Relaxed structures from a DFT study of an adlayer of atomic P on Co/Si-terminated CoSi2(110)

They can include metastable forms and reference structures, such as a clean host or a free molecule. Learned potentials proposed many of the starting structures, and made any amorphous part.

A slab (Co30P18Si60), relaxed in rev-vdW-DF2 with the first 54 atoms held:
108
Lattice="11.3475 0 0 -3.7825 10.6985 0 0 0 22.5" pbc="T T F"
Co 0 0 6
Si 6.935 0.446 6
Si 9.456 1.337 6
Co 5.043 1.783 6
Si 0.63 2.229 6
Si 3.152 3.12 6
Co -1.261 3.566 6
Si 5.674 4.012 6
Si 8.195 4.904 6
Co 3.783 5.349 6
Si -0.63 5.795 6
Si 1.891 6.687 6
Co -2.522 7.132 6
Si 4.413 7.578 6
Si 6.935 8.47 6
Co 2.522 8.915 6
Si -1.891 9.361 6
Si 0.63 10.253 6
Si 1.261 0.446 7.891
Co 8.195 0.892 7.891
Si 3.783 1.337 7.891
Si 6.304 2.229 7.891
Co 1.891 2.675 7.891
Si 8.826 3.12 7.891
Si 0 4.012 7.891
Co 6.935 4.458 7.891
Si 2.522 4.904 7.891
Si 5.043 5.795 7.891
Co 0.63 6.241 7.891
Si 7.565 6.687 7.891
Si -1.261 7.578 7.891
Co 5.674 8.024 7.891
Si 1.261 8.47 7.891
Si 3.782 9.361 7.891
Co -0.63 9.807 7.891
Si 6.304 10.253 7.891
Co 0 0 9.783
Si 6.935 0.446 9.783
Si 9.456 1.337 9.783
Co 5.043 1.783 9.783
Si 0.63 2.229 9.783
Si 3.152 3.12 9.783
Co -1.261 3.566 9.783
Si 5.674 4.012 9.783
Si 8.195 4.904 9.783
Co 3.783 5.349 9.783
Si -0.63 5.795 9.783
Si 1.891 6.687 9.783
Co -2.522 7.132 9.783
Si 4.413 7.578 9.783
Si 6.935 8.47 9.783
Co 2.522 8.915 9.783
Si -1.891 9.361 9.783
Si 0.63 10.253 9.783
Si 1.237 0.45 11.65
Si 3.806 1.333 11.649
Si 6.288 2.209 11.648
Si 8.843 3.14 11.648
Si -0.024 4.016 11.65
Si 2.545 4.899 11.649
Si 5.027 5.775 11.648
Si 7.581 6.706 11.648
Si -1.285 7.582 11.65
Si 1.285 8.466 11.65
Si 3.766 9.342 11.648
Si 6.321 10.273 11.648
Co 8.195 0.892 11.722
Co 1.891 2.675 11.726
Co 6.935 4.457 11.721
Co 0.631 6.241 11.725
Co 5.674 8.024 11.721
Co -0.63 9.807 11.726
Si 6.939 0.324 13.458
Si 9.451 1.46 13.459
Si 0.553 2.326 13.462
Si 3.231 3.023 13.462
Si 5.68 3.89 13.459
Si 8.191 5.026 13.458
Si -0.708 5.893 13.462
Si 1.97 6.589 13.461
Si 4.419 7.456 13.459
Si 6.929 8.592 13.459
Si -1.969 9.458 13.462
Si 0.708 10.155 13.462
Co 11.28 0.173 13.789
Co 5.11 1.61 13.789
Co 10.02 3.739 13.789
Co 3.85 5.177 13.789
Co 8.757 7.304 13.788
Co 2.59 8.743 13.788
P 3.205 1.855 15.476
P 8.709 2.37 15.465
P 6.42 2.976 15.465
P 0.574 3.497 15.475
P 1.943 5.422 15.475
P 7.448 5.936 15.464
P 5.16 6.543 15.464
P -0.685 7.062 15.476
P 0.682 8.988 15.476
P 6.186 9.501 15.465
P 3.898 10.108 15.464
P -1.947 10.628 15.475
P -0.244 0.71 15.969
P 5.282 1.071 15.969
P -1.505 4.277 15.969
P 4.02 4.638 15.969
P -2.764 7.843 15.967
P 2.759 8.203 15.967

A slab (Co30P18Si60), relaxed in rev-vdW-DF2 with the first 54 atoms held:
108
Lattice="11.3475 0 0 -3.7825 10.6985 0 0 0 22.5" pbc="T T F"
Co 0 0 6
Si 6.935 0.446 6
Si 9.456 1.337 6
Co 5.043 1.783 6
Si 0.63 2.229 6
Si 3.152 3.12 6
Co -1.261 3.566 6
Si 5.674 4.012 6
Si 8.195 4.904 6
Co 3.783 5.349 6
Si -0.63 5.795 6
Si 1.891 6.687 6
Co -2.522 7.132 6
Si 4.413 7.578 6
Si 6.935 8.47 6
Co 2.522 8.915 6
Si -1.891 9.361 6
Si 0.63 10.253 6
Si 1.261 0.446 7.891
Co 8.195 0.892 7.891
Si 3.783 1.337 7.891
Si 6.304 2.229 7.891
Co 1.891 2.675 7.891
Si 8.826 3.12 7.891
Si 0 4.012 7.891
Co 6.935 4.458 7.891
Si 2.522 4.904 7.891
Si 5.043 5.795 7.891
Co 0.63 6.241 7.891
Si 7.565 6.687 7.891
Si -1.261 7.578 7.891
Co 5.674 8.024 7.891
Si 1.261 8.47 7.891
Si 3.782 9.361 7.891
Co -0.63 9.807 7.891
Si 6.304 10.253 7.891
Co 0 0 9.783
Si 6.935 0.446 9.783
Si 9.456 1.337 9.783
Co 5.043 1.783 9.783
Si 0.63 2.229 9.783
Si 3.152 3.12 9.783
Co -1.261 3.566 9.783
Si 5.674 4.012 9.783
Si 8.195 4.904 9.783
Co 3.783 5.349 9.783
Si -0.63 5.795 9.783
Si 1.891 6.687 9.783
Co -2.522 7.132 9.783
Si 4.413 7.578 9.783
Si 6.935 8.47 9.783
Co 2.522 8.915 9.783
Si -1.891 9.361 9.783
Si 0.63 10.253 9.783
Si 1.263 0.478 11.606
Si 3.792 1.341 11.639
Si -0.037 4.01 11.639
Si 2.559 4.905 11.639
Si -1.271 7.575 11.638
Si 1.258 8.437 11.605
Si 6.285 2.181 11.687
Co 1.905 2.709 11.698
Si 8.838 3.13 11.654
Si 5.032 5.786 11.654
Co 0.617 6.207 11.698
Si 7.583 6.734 11.687
Si 3.753 9.338 11.667
Co -0.631 9.806 11.712
Si 6.333 10.276 11.667
Co 8.194 0.886 11.757
Co 6.935 4.458 11.75
Co 5.675 8.03 11.756
Si 0.579 2.387 13.437
Si 3.217 3.033 13.449
Si -0.696 5.883 13.45
Si 1.941 6.528 13.438
Si -1.995 9.419 13.406
Si 0.734 10.194 13.405
Si 6.95 0.252 13.547
Si 9.515 1.442 13.457
Si 5.669 3.853 13.473
Si 8.2 5.062 13.472
Si 4.353 7.473 13.456
Si 6.918 8.664 13.547
Co 0.05 0.248 13.605
Co 2.471 8.668 13.605
Co 10.015 3.747 13.803
Co 3.856 5.168 13.802
Co 5.085 1.605 13.856
Co -2.564 7.31 13.857
P 1.793 0.065 15.248
P 0.728 8.852 15.249
P 3.22 1.847 15.35
P -0.698 7.069 15.35
P 8.739 2.425 15.421
P 5.129 6.488 15.419
P 6.507 3.019 15.487
P 0.612 3.506 15.497
P 1.907 5.411 15.497
P 7.362 5.896 15.486
P 11.047 0.454 15.848
P 2.822 8.46 15.848
P 6.344 9.098 15.752
P 3.743 10.515 15.751
P 5.619 1.043 16.044
P -1.469 4.29 15.973
P 3.988 4.626 15.972
P 8.249 7.871 16.047

A slab (Co30P18Si60), relaxed in rev-vdW-DF2 with the first 54 atoms held:
108
Lattice="11.3475 0 0 -3.7825 10.6985 0 0 0 22.5" pbc="T T F"
Co 0 0 6
Si 6.935 0.446 6
Si 9.456 1.337 6
Co 5.043 1.783 6
Si 0.63 2.229 6
Si 3.152 3.12 6
Co -1.261 3.566 6
Si 5.674 4.012 6
Si 8.195 4.904 6
Co 3.783 5.349 6
Si -0.63 5.795 6
Si 1.891 6.687 6
Co -2.522 7.132 6
Si 4.413 7.578 6
Si 6.935 8.47 6
Co 2.522 8.915 6
Si -1.891 9.361 6
Si 0.63 10.253 6
Si 1.261 0.446 7.891
Co 8.195 0.892 7.891
Si 3.783 1.337 7.891
Si 6.304 2.229 7.891
Co 1.891 2.675 7.891
Si 8.826 3.12 7.891
Si 0 4.012 7.891
Co 6.935 4.458 7.891
Si 2.522 4.904 7.891
Si 5.043 5.795 7.891
Co 0.63 6.241 7.891
Si 7.565 6.687 7.891
Si -1.261 7.578 7.891
Co 5.674 8.024 7.891
Si 1.261 8.47 7.891
Si 3.782 9.361 7.891
Co -0.63 9.807 7.891
Si 6.304 10.253 7.891
Co 0 0 9.783
Si 6.935 0.446 9.783
Si 9.456 1.337 9.783
Co 5.043 1.783 9.783
Si 0.63 2.229 9.783
Si 3.152 3.12 9.783
Co -1.261 3.566 9.783
Si 5.674 4.012 9.783
Si 8.195 4.904 9.783
Co 3.783 5.349 9.783
Si -0.63 5.795 9.783
Si 1.891 6.687 9.783
Co -2.522 7.132 9.783
Si 4.413 7.578 9.783
Si 6.935 8.47 9.783
Co 2.522 8.915 9.783
Si -1.891 9.361 9.783
Si 0.63 10.253 9.783
Si 1.266 0.404 11.645
Si 3.788 1.288 11.627
Si 0.009 4.03 11.627
Si 2.508 4.923 11.631
Si 5.057 5.775 11.631
Si 7.555 6.668 11.627
Si 3.777 9.41 11.627
Si 6.299 10.294 11.645
Co 8.182 0.943 11.691
Si 6.25 2.234 11.715
Co 1.905 2.652 11.661
Si 8.867 3.147 11.708
Si -1.302 7.552 11.708
Co 5.66 8.046 11.661
Si 1.315 8.464 11.715
Co -0.617 9.755 11.691
Co 6.953 4.443 11.796
Co 0.612 6.255 11.796
Si 3.225 3.157 13.341
Si 4.34 7.541 13.341
Si 0.611 2.158 13.355
Si 6.954 8.54 13.355
Si 6.893 0.514 13.48
Si 9.488 1.335 13.486
Si -1.923 9.363 13.485
Si 0.672 10.184 13.48
Co -1.139 3.518 13.605
Si 5.615 3.965 13.553
Si 8.305 4.912 13.568
Co 3.783 5.349 13.554
Si -0.74 5.787 13.569
Si 1.95 6.733 13.552
Co 8.704 7.18 13.604
Co 0 0 13.694
Co 4.916 1.684 13.673
Co 2.649 9.014 13.672
P 2.662 4.282 15.33
P 4.902 6.416 15.33
P 3.287 1.971 15.415
P 0.434 3.564 15.353
P 7.13 7.134 15.352
P 4.278 8.727 15.415
P 8.15 0.803 15.504
P 1.097 1.272 15.454
P 6.467 9.427 15.453
P -0.585 9.895 15.503
P 6.003 1.506 15.734
P 9.439 2.645 15.69
P -1.875 8.052 15.69
P 1.562 9.191 15.733
P 6.057 3.717 15.805
P 8.135 4.426 15.831
P -0.569 6.273 15.832
P 1.509 6.98 15.805

A slab (Co30P18Si60), relaxed in rev-vdW-DF2 with the first 54 atoms held:
108
Lattice="11.3475 0 0 -3.7825 10.6985 0 0 0 22.5" pbc="T T F"
Co 0 0 6
Si 6.935 0.446 6
Si 9.456 1.337 6
Co 5.043 1.783 6
Si 0.63 2.229 6
Si 3.152 3.12 6
Co -1.261 3.566 6
Si 5.674 4.012 6
Si 8.195 4.904 6
Co 3.783 5.349 6
Si -0.63 5.795 6
Si 1.891 6.687 6
Co -2.522 7.132 6
Si 4.413 7.578 6
Si 6.935 8.47 6
Co 2.522 8.915 6
Si -1.891 9.361 6
Si 0.63 10.253 6
Si 1.261 0.446 7.891
Co 8.195 0.892 7.891
Si 3.783 1.337 7.891
Si 6.304 2.229 7.891
Co 1.891 2.675 7.891
Si 8.826 3.12 7.891
Si 0 4.012 7.891
Co 6.935 4.458 7.891
Si 2.522 4.904 7.891
Si 5.043 5.795 7.891
Co 0.63 6.241 7.891
Si 7.565 6.687 7.891
Si -1.261 7.578 7.891
Co 5.674 8.024 7.891
Si 1.261 8.47 7.891
Si 3.782 9.361 7.891
Co -0.63 9.807 7.891
Si 6.304 10.253 7.891
Co 0 0 9.783
Si 6.935 0.446 9.783
Si 9.456 1.337 9.783
Co 5.043 1.783 9.783
Si 0.63 2.229 9.783
Si 3.152 3.12 9.783
Co -1.261 3.566 9.783
Si 5.674 4.012 9.783
Si 8.195 4.904 9.783
Co 3.783 5.349 9.783
Si -0.63 5.795 9.783
Si 1.891 6.687 9.783
Co -2.522 7.132 9.783
Si 4.413 7.578 9.783
Si 6.935 8.47 9.783
Co 2.522 8.915 9.783
Si -1.891 9.361 9.783
Si 0.63 10.253 9.783
Si 1.264 0.478 11.605
Si 3.792 1.341 11.639
Si -0.037 4.01 11.639
Si 2.559 4.905 11.639
Si -1.27 7.574 11.638
Si 1.258 8.437 11.606
Si 6.286 2.18 11.687
Co 1.905 2.709 11.698
Si 8.838 3.129 11.654
Si 5.032 5.785 11.655
Co 0.617 6.206 11.699
Si 7.583 6.734 11.687
Si 3.753 9.337 11.667
Co -0.63 9.806 11.711
Si 6.333 10.276 11.667
Co 8.194 0.885 11.757
Co 6.934 4.457 11.751
Co 5.676 8.029 11.756
Si 0.581 2.388 13.439
Si 3.218 3.032 13.449
Si -0.696 5.882 13.45
Si 1.943 6.527 13.438
Si -1.995 9.42 13.406
Si 0.734 10.193 13.406
Si 6.95 0.251 13.547
Si 9.517 1.442 13.456
Si 5.669 3.852 13.474
Si 8.201 5.062 13.472
Si 4.354 7.473 13.457
Si 6.92 8.665 13.546
Co 0.051 0.248 13.604
Co 2.471 8.667 13.606
Co 10.013 3.746 13.803
Co 3.856 5.168 13.805
Co 5.086 1.604 13.856
Co -2.565 7.31 13.857
P 1.793 0.065 15.249
P 3.219 1.846 15.349
P -0.697 7.07 15.348
P 0.728 8.852 15.251
P 8.74 2.423 15.42
P 5.133 6.491 15.421
P 6.507 3.017 15.487
P 0.615 3.504 15.498
P 1.911 5.409 15.497
P 7.365 5.899 15.486
P 6.343 9.102 15.749
P 11.047 0.458 15.847
P 2.822 8.46 15.848
P 3.742 10.515 15.752
P 5.617 1.042 16.046
P -1.467 4.287 15.973
P 3.994 4.628 15.975
P 8.251 7.875 16.045

A slab (Co30P19Si60), relaxed in rev-vdW-DF2 with the first 54 atoms held:
109
Lattice="11.3475 0 0 -3.7825 10.6985 0 0 0 22.5" pbc="T T F"
Co 0 0 6
Si 6.935 0.446 6
Si 9.456 1.337 6
Co 5.043 1.783 6
Si 0.63 2.229 6
Si 3.152 3.12 6
Co -1.261 3.566 6
Si 5.674 4.012 6
Si 8.195 4.904 6
Co 3.783 5.349 6
Si -0.63 5.795 6
Si 1.891 6.687 6
Co -2.522 7.132 6
Si 4.413 7.578 6
Si 6.935 8.47 6
Co 2.522 8.915 6
Si -1.891 9.361 6
Si 0.63 10.253 6
Si 1.261 0.446 7.891
Co 8.195 0.892 7.891
Si 3.783 1.337 7.891
Si 6.304 2.229 7.891
Co 1.891 2.675 7.891
Si 8.826 3.12 7.891
Si 0 4.012 7.891
Co 6.935 4.458 7.891
Si 2.522 4.904 7.891
Si 5.043 5.795 7.891
Co 0.63 6.241 7.891
Si 7.565 6.687 7.891
Si -1.261 7.578 7.891
Co 5.674 8.024 7.891
Si 1.261 8.47 7.891
Si 3.782 9.361 7.891
Co -0.63 9.807 7.891
Si 6.304 10.253 7.891
Co 0 0 9.783
Si 6.935 0.446 9.783
Si 9.456 1.337 9.783
Co 5.043 1.783 9.783
Si 0.63 2.229 9.783
Si 3.152 3.12 9.783
Co -1.261 3.566 9.783
Si 5.674 4.012 9.783
Si 8.195 4.904 9.783
Co 3.783 5.349 9.783
Si -0.63 5.795 9.783
Si 1.891 6.687 9.783
Co -2.522 7.132 9.783
Si 4.413 7.578 9.783
Si 6.935 8.47 9.783
Co 2.522 8.915 9.783
Si -1.891 9.361 9.783
Si 0.63 10.253 9.783
Si 0.032 4.023 11.629
Si 2.533 4.925 11.634
Si 5.075 5.745 11.617
Si 7.573 6.646 11.617
Si -1.265 7.546 11.634
Co 5.662 8.018 11.641
Si 3.773 9.42 11.631
Si 6.257 10.278 11.617
Si 1.232 0.429 11.654
Co 8.176 0.964 11.722
Si 3.793 1.296 11.659
Si 6.231 2.228 11.732
Co 1.906 2.655 11.701
Si 8.901 3.161 11.731
Co 0.664 6.27 11.726
Si 1.309 8.504 11.722
Co -0.634 9.784 11.715
Co 6.967 4.424 11.808
Si 4.321 7.52 13.277
Si 6.943 8.431 13.349
Si 3.242 3.175 13.357
Si -0.631 5.816 13.449
Si -2.047 9.326 13.358
Si 6.872 0.516 13.515
Si 9.486 1.401 13.526
Si 0.615 2.097 13.457
Si 1.938 6.751 13.546
Si 5.65 3.962 13.59
Si 8.325 4.895 13.57
Co 3.825 5.361 13.567
Co 8.766 7.131 13.606
Si 0.646 10.165 13.551
Co 7.406 10.609 13.613
Co 4.911 1.695 13.737
Co -1.063 3.593 13.683
Co 2.66 9.012 13.716
P -0.991 7.384 15.152
P 0.375 4.325 15.324
P 2.693 4.488 15.344
P 4.98 6.49 15.34
P 4.323 8.737 15.276
P 7.195 7.261 15.374
P 8.243 0.896 15.536
P 3.359 2.199 15.498
P 6.504 9.555 15.498
P 1.218 1.577 15.614
P -0.201 9.44 15.587
P -2.393 10.066 15.578
P 6.104 1.526 15.748
P 9.594 2.704 15.767
P 6.136 3.748 15.845
P 8.228 4.435 15.829
P 1.795 6.904 15.883
P 2.199 9.095 16.07
P -0.075 6.075 16.735

A slab (Co30P19Si60), relaxed in rev-vdW-DF2 with the first 54 atoms held:
109
Lattice="11.3475 0 0 -3.7825 10.6985 0 0 0 22.5" pbc="T T F"
Co 0 0 6
Si 6.935 0.446 6
Si 9.456 1.337 6
Co 5.043 1.783 6
Si 0.63 2.229 6
Si 3.152 3.12 6
Co -1.261 3.566 6
Si 5.674 4.012 6
Si 8.195 4.904 6
Co 3.783 5.349 6
Si -0.63 5.795 6
Si 1.891 6.687 6
Co -2.522 7.132 6
Si 4.413 7.578 6
Si 6.935 8.47 6
Co 2.522 8.915 6
Si -1.891 9.361 6
Si 0.63 10.253 6
Si 1.261 0.446 7.891
Co 8.195 0.892 7.891
Si 3.783 1.337 7.891
Si 6.304 2.229 7.891
Co 1.891 2.675 7.891
Si 8.826 3.12 7.891
Si 0 4.012 7.891
Co 6.935 4.458 7.891
Si 2.522 4.904 7.891
Si 5.043 5.795 7.891
Co 0.63 6.241 7.891
Si 7.565 6.687 7.891
Si -1.261 7.578 7.891
Co 5.674 8.024 7.891
Si 1.261 8.47 7.891
Si 3.782 9.361 7.891
Co -0.63 9.807 7.891
Si 6.304 10.253 7.891
Co 0 0 9.783
Si 6.935 0.446 9.783
Si 9.456 1.337 9.783
Co 5.043 1.783 9.783
Si 0.63 2.229 9.783
Si 3.152 3.12 9.783
Co -1.261 3.566 9.783
Si 5.674 4.012 9.783
Si 8.195 4.904 9.783
Co 3.783 5.349 9.783
Si -0.63 5.795 9.783
Si 1.891 6.687 9.783
Co -2.522 7.132 9.783
Si 4.413 7.578 9.783
Si 6.935 8.47 9.783
Co 2.522 8.915 9.783
Si -1.891 9.361 9.783
Si 0.63 10.253 9.783
Si 3.789 1.364 11.579
Si 6.318 2.232 11.629
Si 8.809 3.143 11.639
Si -1.233 7.615 11.603
Si 6.315 10.227 11.639
Si 1.208 0.473 11.658
Co 8.185 0.845 11.692
Co 1.896 2.662 11.743
Si -0.016 4.001 11.662
Co 6.929 4.489 11.715
Si 2.522 4.906 11.661
Si 5.002 5.793 11.652
Co 0.653 6.256 11.729
Si 7.609 6.689 11.66
Si 1.285 8.475 11.706
Si 3.761 9.286 11.688
Co -0.609 9.873 11.714
Co 5.67 7.99 11.77
Si 6.925 0.331 13.405
Si 9.483 1.405 13.39
Si 3.267 3.023 13.415
Si 5.633 3.994 13.375
Si -0.73 5.755 13.376
Si 7.067 8.487 13.411
Si -1.973 9.502 13.402
Si 0.709 10.356 13.415
Si 0.541 2.276 13.507
Co 9.957 3.659 13.61
Si 8.141 5.092 13.597
Si 1.935 6.595 13.604
Si 4.366 7.443 13.58
Co 3.778 5.183 13.663
Co -2.367 7.294 13.661
Co 11.272 0.094 13.753
Co 5.276 1.791 13.853
Co 2.507 8.84 13.879
P -0.686 7.649 15.143
P 6.804 2.79 15.226
P 6.093 9.55 15.193
P 8.957 2.374 15.325
P 0.68 9.401 15.392
P 3.928 10.211 15.426
P 3.481 1.883 15.458
P 2.829 4.07 15.624
P -2.208 10.14 15.645
P 0.857 2.926 15.681
P -0.678 4.529 15.681
P 7.139 4.906 15.745
P 4.931 5.237 15.668
P 0.866 6.166 15.671
P 5.065 7.404 15.798
P -2.708 7.885 15.944
P 11.004 0.536 16.026
P 2.988 8.271 16.071
P 5.504 1.3 16.183

A slab (Co30P19Si60), relaxed in rev-vdW-DF2 with the first 54 atoms held:
109
Lattice="11.3475 0 0 -3.7825 10.6985 0 0 0 22.5" pbc="T T F"
Co 0 0 6
Si 6.935 0.446 6
Si 9.456 1.337 6
Co 5.043 1.783 6
Si 0.63 2.229 6
Si 3.152 3.12 6
Co -1.261 3.566 6
Si 5.674 4.012 6
Si 8.195 4.904 6
Co 3.783 5.349 6
Si -0.63 5.795 6
Si 1.891 6.687 6
Co -2.522 7.132 6
Si 4.413 7.578 6
Si 6.935 8.47 6
Co 2.522 8.915 6
Si -1.891 9.361 6
Si 0.63 10.253 6
Si 1.261 0.446 7.891
Co 8.195 0.892 7.891
Si 3.783 1.337 7.891
Si 6.304 2.229 7.891
Co 1.891 2.675 7.891
Si 8.826 3.12 7.891
Si 0 4.012 7.891
Co 6.935 4.458 7.891
Si 2.522 4.904 7.891
Si 5.043 5.795 7.891
Co 0.63 6.241 7.891
Si 7.565 6.687 7.891
Si -1.261 7.578 7.891
Co 5.674 8.024 7.891
Si 1.261 8.47 7.891
Si 3.782 9.361 7.891
Co -0.63 9.807 7.891
Si 6.304 10.253 7.891
Co 0 0 9.783
Si 6.935 0.446 9.783
Si 9.456 1.337 9.783
Co 5.043 1.783 9.783
Si 0.63 2.229 9.783
Si 3.152 3.12 9.783
Co -1.261 3.566 9.783
Si 5.674 4.012 9.783
Si 8.195 4.904 9.783
Co 3.783 5.349 9.783
Si -0.63 5.795 9.783
Si 1.891 6.687 9.783
Co -2.522 7.132 9.783
Si 4.413 7.578 9.783
Si 6.935 8.47 9.783
Co 2.522 8.915 9.783
Si -1.891 9.361 9.783
Si 0.63 10.253 9.783
Si 1.308 0.42 11.618
Si 3.792 1.278 11.631
Co 1.903 2.68 11.641
Si 8.83 3.153 11.634
Si -0.007 4.052 11.616
Si 2.489 4.953 11.617
Si 5.032 5.773 11.635
Si 7.532 6.675 11.629
Co 8.199 0.915 11.715
Si 6.256 2.195 11.722
Co 6.9 4.429 11.726
Si -1.337 7.537 11.731
Co 5.659 8.044 11.701
Si 1.334 8.471 11.732
Si 3.771 9.403 11.659
Co -0.612 9.734 11.722
Si 6.333 10.27 11.654
Co 0.597 6.275 11.808
Si 0.623 2.265 13.349
Si 3.245 3.179 13.276
Si 9.612 1.374 13.358
Si 8.197 4.88 13.45
Si 4.323 7.526 13.356
Si 5.626 3.948 13.547
Si 6.949 8.601 13.456
Si -1.922 9.297 13.525
Si 0.692 10.183 13.515
Co 0.158 0.089 13.614
Si 6.919 0.535 13.551
Co -1.199 3.567 13.605
Co 3.739 5.34 13.567
Si -0.761 5.803 13.57
Si 1.914 6.738 13.589
Co 4.904 1.686 13.716
Co 8.627 7.104 13.683
Co 2.654 9.005 13.737
P 8.559 3.318 15.155
P 3.241 1.963 15.276
P 2.585 4.209 15.339
P 4.872 6.216 15.341
P 7.189 6.374 15.326
P 0.372 3.436 15.374
P 1.063 1.141 15.499
P 4.207 8.502 15.498
P -0.678 9.802 15.535
P 9.957 0.633 15.578
P 7.766 1.262 15.586
P 6.348 9.123 15.613
P 1.461 9.17 15.749
P -0.662 6.262 15.828
P 1.43 6.949 15.846
P -2.027 7.994 15.767
P 5.766 3.795 15.884
P 5.366 1.603 16.07
P 7.635 4.621 16.738

A slab (Co30P19Si60), relaxed in rev-vdW-DF2 with the first 54 atoms held:
109
Lattice="11.3475 0 0 -3.7825 10.6985 0 0 0 22.5" pbc="T T F"
Co 0 0 6
Si 6.935 0.446 6
Si 9.456 1.337 6
Co 5.043 1.783 6
Si 0.63 2.229 6
Si 3.152 3.12 6
Co -1.261 3.566 6
Si 5.674 4.012 6
Si 8.195 4.904 6
Co 3.783 5.349 6
Si -0.63 5.795 6
Si 1.891 6.687 6
Co -2.522 7.132 6
Si 4.413 7.578 6
Si 6.935 8.47 6
Co 2.522 8.915 6
Si -1.891 9.361 6
Si 0.63 10.253 6
Si 1.261 0.446 7.891
Co 8.195 0.892 7.891
Si 3.783 1.337 7.891
Si 6.304 2.229 7.891
Co 1.891 2.675 7.891
Si 8.826 3.12 7.891
Si 0 4.012 7.891
Co 6.935 4.458 7.891
Si 2.522 4.904 7.891
Si 5.043 5.795 7.891
Co 0.63 6.241 7.891
Si 7.565 6.687 7.891
Si -1.261 7.578 7.891
Co 5.674 8.024 7.891
Si 1.261 8.47 7.891
Si 3.782 9.361 7.891
Co -0.63 9.807 7.891
Si 6.304 10.253 7.891
Co 0 0 9.783
Si 6.935 0.446 9.783
Si 9.456 1.337 9.783
Co 5.043 1.783 9.783
Si 0.63 2.229 9.783
Si 3.152 3.12 9.783
Co -1.261 3.566 9.783
Si 5.674 4.012 9.783
Si 8.195 4.904 9.783
Co 3.783 5.349 9.783
Si -0.63 5.795 9.783
Si 1.891 6.687 9.783
Co -2.522 7.132 9.783
Si 4.413 7.578 9.783
Si 6.935 8.47 9.783
Co 2.522 8.915 9.783
Si -1.891 9.361 9.783
Si 0.63 10.253 9.783
Si 3.786 1.346 11.625
Si 6.303 2.237 11.601
Si 8.829 3.127 11.619
Si 5.025 5.803 11.64
Si 6.282 10.258 11.628
Si 1.186 0.427 11.704
Co 8.166 0.878 11.682
Co 1.877 2.64 11.728
Si -0.022 4.011 11.658
Co 6.949 4.489 11.681
Si 2.526 4.893 11.654
Co 0.637 6.24 11.729
Si 7.622 6.728 11.684
Si -1.266 7.6 11.678
Co 5.713 8.012 11.748
Si 1.276 8.456 11.678
Si 3.781 9.293 11.671
Co -0.656 9.824 11.733
Si 6.863 0.365 13.344
Si 5.662 3.954 13.332
Si 3.216 3.079 13.419
Si 8.194 5.024 13.448
Si 0.683 10.275 13.415
Si 9.362 1.437 13.475
Si 0.473 2.235 13.451
Si -0.658 5.808 13.473
Si 4.416 7.452 13.527
Si 7.007 8.516 13.5
Co 9.974 3.669 13.619
Si 1.963 6.542 13.562
Si -1.949 9.557 13.588
Co 11.08 0.042 13.745
Co 3.836 5.213 13.66
Co 2.53 8.795 13.729
Co 5.137 1.722 13.786
Co -2.376 7.284 13.856
P 8.761 2.597 15.332
P 6.523 2.93 15.257
P 3.677 10.282 15.376
P 3.446 2.072 15.487
P 1.123 2.947 15.532
P 5.463 5.131 15.473
P 0.735 9.239 15.451
P 5.862 9.957 15.458
P 8.299 5.725 15.598
P 0.841 6.122 15.605
P -0.813 7.601 15.569
P 5.494 7.733 15.6
P -1.543 10.677 15.607
P -0.598 4.379 15.683
P 3.44 4.485 15.804
P 7.705 7.79 15.81
P 0.27 0.937 15.873
P 2.726 8.362 15.947
P 5.455 1.179 16.049
